Relaxed crystal structures

La2Ga2I (P63/mmc), relaxed in r2SCAN+rVV10:
{"group": "P6_3/mmc", "cell": {"a": 4.267, "c": 17.719}, "sites": [["La", "4e", 0, 0, 0.1184], ["Ga", "4f", "1/3", "2/3", 0.5098], ["I", "2c", "1/3", "2/3", 0.25]]}

La2Ni2I (P63/mmc), relaxed in r2SCAN+rVV10:
{"group": "P6_3/mmc", "cell": {"a": 4.099, "c": 17.603}, "sites": [["La", "4e", 0, 0, 0.1044], ["Ni", "4f", "1/3", "2/3", 0.5008], ["I", "2c", "1/3", "2/3", 0.25]]}

La2Pt2I (P63/mmc), relaxed in r2SCAN+rVV10:
{"group": "P6_3/mmc", "cell": {"a": 4.387, "c": 17.518}, "sites": [["La", "4e", 0, 0, 0.109], ["Pt", "4f", "1/3", "2/3", 0.53], ["I", "2c", "1/3", "2/3", 0.25]]}

La2In2I (P63/mmc), relaxed in r2SCAN+rVV10:
{"group": "P6_3/mmc", "cell": {"a": 4.667, "c": 16.999}, "sites": [["La", "4e", 0, 0, 0.1269], ["In", "4f", "1/3", "2/3", 0.5209], ["I", "2c", "1/3", "2/3", 0.25]]}

La2Hg2I (P63/mmc), relaxed in r2SCAN+rVV10:
{"group": "P6_3/mmc", "cell": {"a": 4.757, "c": 16.175}, "sites": [["La", "4e", 0, 0, 0.1156], ["Hg", "4f", "1/3", "2/3", 0.5191], ["I", "2c", "1/3", "2/3", 0.25]]}

La2Tl2I (P63/mmc), relaxed in r2SCAN+rVV10:
{"group": "P6_3/mmc", "cell": {"a": 4.767, "c": 16.578}, "sites": [["La", "4e", 0, 0, 0.1281], ["Tl", "4f", "1/3", "2/3", 0.5312], ["I", "2c", "1/3", "2/3", 0.25]]}

LaAc4 (P63/mmc), relaxed in r2SCAN+rVV10:
{"group": "P6_3/mmc", "cell": {"a": 3.945, "c": 31.92}, "sites": [["Ac", "4e", 0, 0, 0.1534], ["Ac", "4f", "1/3", "2/3", 0.5518], ["La", "2c", "1/3", "2/3", 0.25]]}

La2In2Te (P63/mmc), relaxed in r2SCAN+rVV10:
{"group": "P6_3/mmc", "cell": {"a": 4.634, "c": 17.201}, "sites": [["La", "4e", 0, 0, 0.1307], ["In", "4f", "1/3", "2/3", 0.5243], ["Te", "2c", "1/3", "2/3", 0.25]]}

La2Tl2Te (P63/mmc), relaxed in r2SCAN+rVV10:
{"group": "P6_3/mmc", "cell": {"a": 4.698, "c": 17.01}, "sites": [["La", "4e", 0, 0, 0.1299], ["Tl", "4f", "1/3", "2/3", 0.532], ["Te", "2c", "1/3", "2/3", 0.25]]}

La2Ga2Te (P63/mmc), relaxed in r2SCAN+rVV10:
{"group": "P6_3/mmc", "cell": {"a": 4.336, "c": 17.204}, "sites": [["La", "4e", 0, 0, 0.1248], ["Ga", "4f", "1/3", "2/3", 0.5171], ["Te", "2c", "1/3", "2/3", 0.25]]}

La2In2Br (P63/mmc), relaxed in r2SCAN+rVV10:
{"group": "P6_3/mmc", "cell": {"a": 4.625, "c": 16.444}, "sites": [["La", "4e", 0, 0, 0.1319], ["In", "4f", "1/3", "2/3", 0.5227], ["Br", "2c", "1/3", "2/3", 0.25]]}

La2In2Bi (P63/mmc), relaxed in r2SCAN+rVV10:
{"group": "P6_3/mmc", "cell": {"a": 4.689, "c": 17.282}, "sites": [["La", "4e", 0, 0, 0.1344], ["In", "4f", "1/3", "2/3", 0.5185], ["Bi", "2c", "1/3", "2/3", 0.25]]}

La4In4TeI (P-6m2), relaxed in r2SCAN+rVV10:
{"group": "P-6m2", "cell": {"a": 4.65, "c": 17.094}, "sites": [["Te", "1c", "1/3", "2/3", 0], ["I", "1f", "2/3", "1/3", 0.5], ["La", "2g", 0, 0, 0.1184], ["La", "2g", 0, 0, 0.3765], ["In", "2h", "1/3", "2/3", 0.2731], ["In", "2i", "2/3", "1/3", 0.2273]]}
